Relaxed structures from a DFT study of SiH2Br adsorbed on Si-terminated NbSi2(10-12)

They can include metastable forms and reference structures, such as a clean host or a free molecule. Learned potentials proposed many of the starting structures, and made any amorphous part.

A slab (BrH2Nb27Si61), relaxed in rev-vdW-DF2 with the first 45 atoms held:
91
Lattice="14.3393 0 0 -4.658 10.7008 0 0 0 25" pbc="T T F"
Si 10.837 1.617 6
Si 6.56 2.243 6.037
Si -0.275 5.184 6
Si 9.787 5.81 6.037
Si 2.952 8.751 6
Si -1.325 9.377 6.037
Si 13.782 0.504 6.487
Si 2.67 4.071 6.487
Si 5.897 7.638 6.487
Nb 8.364 0.541 6.881
Si 4.105 1.081 6.863
Nb 11.592 4.108 6.881
Si 7.332 4.648 6.863
Nb 0.479 7.674 6.881
Si 10.559 8.215 6.863
Nb 0.284 2.986 7.313
Nb 3.511 6.553 7.313
Nb 6.738 10.12 7.313
Nb 1.702 0.082 7.744
Nb 4.929 3.648 7.744
Nb 8.156 7.215 7.744
Si 9.119 3.031 7.763
Si -1.993 6.598 7.763
Si 1.234 10.165 7.763
Si 12.238 1.901 8.138
Si 1.126 5.468 8.138
Si 4.353 9.035 8.138
Si 6.803 2.023 8.588
Si 2.526 2.649 8.626
Si 10.03 5.59 8.588
Si 5.753 6.216 8.626
Si -1.082 9.157 8.588
Si 8.981 9.783 8.626
Si 9.748 0.911 9.076
Si -1.364 4.478 9.076
Si 1.863 8.045 9.076
Nb 4.331 0.947 9.47
Si 0.071 1.487 9.451
Nb 7.558 4.514 9.47
Si 3.298 5.054 9.451
Nb 10.785 8.081 9.47
Si 6.525 8.621 9.451
Nb 10.589 3.393 9.901
Nb -0.523 6.96 9.901
Nb 2.704 10.526 9.901
Nb 12.006 0.491 10.305
Si 5.073 3.432 10.341
Nb 0.888 4.048 10.298
Si 8.33 7.01 10.317
Nb 4.121 7.628 10.309
Si -2.804 10.561 10.315
Si 8.23 2.291 10.699
Si 11.45 5.865 10.709
Si 0.343 9.43 10.703
Si 12.832 3.062 11.184
Si 5.946 5.998 11.217
Si 1.73 6.624 11.172
Si 9.184 9.562 11.241
Si 4.939 10.197 11.17
Si 2.743 2.448 11.29
Si 5.712 1.326 11.7
Si 8.949 4.859 11.743
Si -2.163 8.45 11.701
Nb 0.312 1.376 12.036
Nb 6.761 8.532 12.014
Nb 3.54 4.954 12.074
Si 10.474 1.882 12.199
Si -0.65 5.468 12.194
Si 2.58 9.028 12.211
Nb 3.361 0.166 12.392
Nb 6.582 3.768 12.433
Nb 9.842 7.336 12.388
Nb 7.969 0.887 12.854
Si 1.104 3.795 12.926
Nb 11.204 4.44 12.872
Si 4.382 7.432 12.934
Nb 0.091 8.013 12.86
Si 12.278 0.198 12.956
Si 7.516 6.302 13.168
Si -3.683 9.762 13.19
Si 4.161 2.446 13.337
Si 12.779 2.553 13.576
Si 8.957 3.23 13.615
Si 1.694 6.151 13.58
Si -2.178 6.845 13.591
Si 4.983 9.803 13.578
Si 1.054 10.399 13.603
H 6.37 4.269 14.264
Si 4.752 4.459 14.272
Br 7.838 6.469 15.457
H 4.66 4.769 15.73

A slab (BrH2Nb27Si61), relaxed in rev-vdW-DF2 with the first 45 atoms held:
91
Lattice="14.3393 0 0 -4.658 10.7008 0 0 0 25" pbc="T T F"
Si 10.837 1.617 6
Si 6.56 2.243 6.037
Si -0.275 5.184 6
Si 9.787 5.81 6.037
Si 2.952 8.751 6
Si -1.325 9.377 6.037
Si 13.782 0.504 6.487
Si 2.67 4.071 6.487
Si 5.897 7.638 6.487
Nb 8.364 0.541 6.881
Si 4.105 1.081 6.863
Nb 11.592 4.108 6.881
Si 7.332 4.648 6.863
Nb 0.479 7.674 6.881
Si 10.559 8.215 6.863
Nb 0.284 2.986 7.313
Nb 3.511 6.553 7.313
Nb 6.738 10.12 7.313
Nb 1.702 0.082 7.744
Nb 4.929 3.648 7.744
Nb 8.156 7.215 7.744
Si 9.119 3.031 7.763
Si -1.993 6.598 7.763
Si 1.234 10.165 7.763
Si 12.238 1.901 8.138
Si 1.126 5.468 8.138
Si 4.353 9.035 8.138
Si 6.803 2.023 8.588
Si 2.526 2.649 8.626
Si 10.03 5.59 8.588
Si 5.753 6.216 8.626
Si -1.082 9.157 8.588
Si 8.981 9.783 8.626
Si 9.748 0.911 9.076
Si -1.364 4.478 9.076
Si 1.863 8.045 9.076
Nb 4.331 0.947 9.47
Si 0.071 1.487 9.451
Nb 7.558 4.514 9.47
Si 3.298 5.054 9.451
Nb 10.785 8.081 9.47
Si 6.525 8.621 9.451
Nb 10.589 3.393 9.901
Nb -0.523 6.96 9.901
Nb 2.704 10.526 9.901
Nb 12.013 0.487 10.304
Si 5.083 3.425 10.321
Nb 0.893 4.058 10.307
Si 8.317 6.995 10.339
Nb 4.118 7.629 10.307
Si -2.789 10.572 10.317
Si 8.221 2.303 10.709
Si 11.444 5.873 10.719
Si 0.335 9.437 10.71
Si 12.828 3.071 11.18
Si 5.945 5.986 11.214
Si 1.724 6.636 11.175
Si 4.944 10.206 11.181
Si 2.724 2.431 11.254
Si 9.178 9.548 11.307
Si 5.715 1.331 11.707
Si 8.932 4.895 11.715
Si -2.209 8.455 11.753
Nb 0.295 1.401 12.027
Nb 3.537 4.951 12.034
Nb 6.744 8.516 12.028
Si 10.455 1.895 12.205
Si -0.629 5.448 12.188
Si 2.583 9.031 12.213
Nb 3.377 0.205 12.397
Nb 6.583 3.769 12.406
Nb 9.797 7.314 12.486
Si 12.242 0.223 12.94
Nb 7.968 0.889 12.866
Nb 11.195 4.439 12.866
Si 4.382 7.366 12.947
Nb 0.077 8.019 12.861
Si 1.169 3.788 12.951
Si 4.197 2.636 13.206
Si 7.34 6.199 13.197
Si -3.636 9.901 13.233
Si 12.809 2.597 13.579
Si 8.922 3.288 13.602
Si 1.708 6.175 13.569
Si -2.129 6.785 13.593
Si 4.926 9.737 13.581
Si 1.04 10.423 13.591
H 9.355 7.224 14.459
Si 9.972 8.583 15.009
H -3.359 8.17 16.021
Br 8.22 9.403 16.177

A slab (BrH2Nb27Si61), relaxed in rev-vdW-DF2 with the first 45 atoms held:
91
Lattice="14.3393 0 0 -4.658 10.7008 0 0 0 25" pbc="T T F"
Si 10.837 1.617 6
Si 6.56 2.243 6.037
Si -0.275 5.184 6
Si 9.787 5.81 6.037
Si 2.952 8.751 6
Si -1.325 9.377 6.037
Si 13.782 0.504 6.487
Si 2.67 4.071 6.487
Si 5.897 7.638 6.487
Nb 8.364 0.541 6.881
Si 4.105 1.081 6.863
Nb 11.592 4.108 6.881
Si 7.332 4.648 6.863
Nb 0.479 7.674 6.881
Si 10.559 8.215 6.863
Nb 0.284 2.986 7.313
Nb 3.511 6.553 7.313
Nb 6.738 10.12 7.313
Nb 1.702 0.082 7.744
Nb 4.929 3.648 7.744
Nb 8.156 7.215 7.744
Si 9.119 3.031 7.763
Si -1.993 6.598 7.763
Si 1.234 10.165 7.763
Si 12.238 1.901 8.138
Si 1.126 5.468 8.138
Si 4.353 9.035 8.138
Si 6.803 2.023 8.588
Si 2.526 2.649 8.626
Si 10.03 5.59 8.588
Si 5.753 6.216 8.626
Si -1.082 9.157 8.588
Si 8.981 9.783 8.626
Si 9.748 0.911 9.076
Si -1.364 4.478 9.076
Si 1.863 8.045 9.076
Nb 4.331 0.947 9.47
Si 0.071 1.487 9.451
Nb 7.558 4.514 9.47
Si 3.298 5.054 9.451
Nb 10.785 8.081 9.47
Si 6.525 8.621 9.451
Nb 10.589 3.393 9.901
Nb -0.523 6.96 9.901
Nb 2.704 10.526 9.901
Nb 12.005 0.49 10.305
Si 5.089 3.427 10.338
Nb 0.891 4.062 10.307
Si 8.325 7.005 10.316
Nb 4.127 7.62 10.309
Si -2.802 10.559 10.321
Si 8.217 2.308 10.72
Si 11.447 5.87 10.709
Si 0.336 9.437 10.71
Si 2.718 2.42 11.215
Si 12.836 3.07 11.177
Si 1.718 6.641 11.186
Si 4.942 10.206 11.179
Si 5.956 5.981 11.294
Si 9.181 9.566 11.252
Si 5.704 1.327 11.715
Si -2.171 8.465 11.708
Si 8.902 4.89 11.763
Nb 0.31 1.384 12.033
Nb 3.52 4.949 12.034
Nb 6.753 8.542 12.021
Si 10.488 1.878 12.182
Si -0.647 5.465 12.211
Si 2.571 9.028 12.209
Nb 3.355 0.203 12.406
Nb 9.83 7.339 12.397
Nb 6.57 3.744 12.476
Si 12.28 0.225 12.948
Nb 7.967 0.871 12.867
Si 1.153 3.789 12.946
Nb 11.191 4.451 12.861
Si 4.375 7.359 12.943
Nb 0.082 8.021 12.867
Si 4.115 2.632 13.195
Si 7.455 6.342 13.227
Si -3.691 9.769 13.208
Si 12.817 2.604 13.573
Si 8.989 3.206 13.59
Si 1.668 6.145 13.582
Si -2.191 6.855 13.591
Si 4.928 9.735 13.578
Si 1.037 10.422 13.602
H 6.135 3.655 14.45
Si 6.54 5.101 14.967
H 5.28 5.576 15.605
Br 7.982 4.657 16.635

A slab (BrH2Nb27Si61), relaxed in rev-vdW-DF2 with the first 45 atoms held:
91
Lattice="14.3393 0 0 -4.658 10.7008 0 0 0 25" pbc="T T F"
Si 10.837 1.617 6
Si 6.56 2.243 6.037
Si -0.275 5.184 6
Si 9.787 5.81 6.037
Si 2.952 8.751 6
Si -1.325 9.377 6.037
Si 13.782 0.504 6.487
Si 2.67 4.071 6.487
Si 5.897 7.638 6.487
Nb 8.364 0.541 6.881
Si 4.105 1.081 6.863
Nb 11.592 4.108 6.881
Si 7.332 4.648 6.863
Nb 0.479 7.674 6.881
Si 10.559 8.215 6.863
Nb 0.284 2.986 7.313
Nb 3.511 6.553 7.313
Nb 6.738 10.12 7.313
Nb 1.702 0.082 7.744
Nb 4.929 3.648 7.744
Nb 8.156 7.215 7.744
Si 9.119 3.031 7.763
Si -1.993 6.598 7.763
Si 1.234 10.165 7.763
Si 12.238 1.901 8.138
Si 1.126 5.468 8.138
Si 4.353 9.035 8.138
Si 6.803 2.023 8.588
Si 2.526 2.649 8.626
Si 10.03 5.59 8.588
Si 5.753 6.216 8.626
Si -1.082 9.157 8.588
Si 8.981 9.783 8.626
Si 9.748 0.911 9.076
Si -1.364 4.478 9.076
Si 1.863 8.045 9.076
Nb 4.331 0.947 9.47
Si 0.071 1.487 9.451
Nb 7.558 4.514 9.47
Si 3.298 5.054 9.451
Nb 10.785 8.081 9.47
Si 6.525 8.621 9.451
Nb 10.589 3.393 9.901
Nb -0.523 6.96 9.901
Nb 2.704 10.526 9.901
Nb 12.002 0.488 10.306
Si 5.102 3.432 10.317
Nb 0.903 4.053 10.343
Si 8.305 6.99 10.318
Nb 4.119 7.62 10.303
Si -2.808 10.569 10.347
Si 8.217 2.302 10.71
Si 11.453 5.862 10.706
Si 0.342 9.437 10.718
Si 2.798 2.445 11.18
Si 12.846 3.068 11.2
Si 1.708 6.637 11.192
Si 9.153 9.549 11.24
Si 4.944 10.185 11.169
Si 5.965 5.999 11.252
Si 5.686 1.307 11.746
Si 8.934 4.887 11.704
Si -2.148 8.434 11.682
Nb 3.547 4.982 12.015
Nb 6.753 8.507 12.038
Nb 0.316 1.365 12.184
Si 10.448 1.904 12.191
Si -0.662 5.454 12.224
Si 2.58 9.028 12.205
Nb 6.595 3.765 12.409
Nb 9.813 7.314 12.393
Nb 3.319 0.215 12.479
Si 12.206 0.223 12.943
Nb 7.958 0.882 12.862
Nb 11.183 4.447 12.866
Si 4.374 7.381 12.939
Nb 0.089 8.015 12.873
Si 1.221 3.923 12.968
Si 4.205 2.76 13.208
Si 7.425 6.19 13.215
Si -3.718 9.642 13.189
Si 12.711 2.555 13.608
Si 8.915 3.285 13.598
Si 1.777 6.245 13.619
Si -2.186 6.844 13.604
Si 4.936 9.752 13.57
Si 1.063 10.389 13.618
H 0.503 1.163 14.047
Si 2.094 1.83 14.105
H 2.729 0.227 14.307
Br 1.878 2.182 16.318

A slab (BrH2Nb27Si61), relaxed in rev-vdW-DF2 with the first 45 atoms held:
91
Lattice="14.3393 0 0 -4.658 10.7008 0 0 0 25" pbc="T T F"
Si 10.837 1.617 6
Si 6.56 2.243 6.037
Si -0.275 5.184 6
Si 9.787 5.81 6.037
Si 2.952 8.751 6
Si -1.325 9.377 6.037
Si 13.782 0.504 6.487
Si 2.67 4.071 6.487
Si 5.897 7.638 6.487
Nb 8.364 0.541 6.881
Si 4.105 1.081 6.863
Nb 11.592 4.108 6.881
Si 7.332 4.648 6.863
Nb 0.479 7.674 6.881
Si 10.559 8.215 6.863
Nb 0.284 2.986 7.313
Nb 3.511 6.553 7.313
Nb 6.738 10.12 7.313
Nb 1.702 0.082 7.744
Nb 4.929 3.648 7.744
Nb 8.156 7.215 7.744
Si 9.119 3.031 7.763
Si -1.993 6.598 7.763
Si 1.234 10.165 7.763
Si 12.238 1.901 8.138
Si 1.126 5.468 8.138
Si 4.353 9.035 8.138
Si 6.803 2.023 8.588
Si 2.526 2.649 8.626
Si 10.03 5.59 8.588
Si 5.753 6.216 8.626
Si -1.082 9.157 8.588
Si 8.981 9.783 8.626
Si 9.748 0.911 9.076
Si -1.364 4.478 9.076
Si 1.863 8.045 9.076
Nb 4.331 0.947 9.47
Si 0.071 1.487 9.451
Nb 7.558 4.514 9.47
Si 3.298 5.054 9.451
Nb 10.785 8.081 9.47
Si 6.525 8.621 9.451
Nb 10.589 3.393 9.901
Nb -0.523 6.96 9.901
Nb 2.704 10.526 9.901
Nb 12.003 0.495 10.312
Si 5.086 3.432 10.319
Nb 0.896 4.063 10.314
Si 8.306 6.987 10.315
Nb 4.117 7.627 10.308
Si -2.795 10.558 10.319
Si 8.218 2.305 10.709
Si 11.447 5.853 10.703
Si 0.336 9.441 10.728
Si 12.837 3.068 11.186
Si 1.721 6.641 11.169
Si 9.173 9.566 11.226
Si 4.952 10.198 11.177
Si 2.723 2.44 11.257
Si 5.952 6.001 11.259
Si 5.717 1.342 11.684
Si 8.933 4.893 11.71
Si -2.149 8.458 11.734
Nb 0.311 1.386 12.031
Nb 3.537 4.948 12.029
Nb 6.768 8.515 12.035
Si 10.454 1.884 12.207
Si -0.671 5.485 12.219
Si 2.57 9.04 12.208
Nb 3.353 0.219 12.402
Nb 6.583 3.775 12.403
Nb 9.792 7.351 12.396
Nb 11.184 4.42 12.848
Nb 7.963 0.878 12.862
Si 4.381 7.369 12.937
Nb 0.12 8.036 12.92
Si 12.276 0.199 12.956
Si 1.128 3.779 12.961
Si 4.213 2.643 13.197
Si 7.444 6.21 13.202
Si -3.731 9.8 13.185
Si 1.713 6.114 13.537
Si 12.756 2.535 13.575
Si 8.909 3.286 13.595
Si -2.307 6.777 13.61
Si 4.932 9.738 13.575
Si 1.033 10.502 13.595
H 0.223 8.382 14.889
Si -1.108 7.676 15.397
H -0.62 6.693 16.402
Br -2.112 9.351 16.499
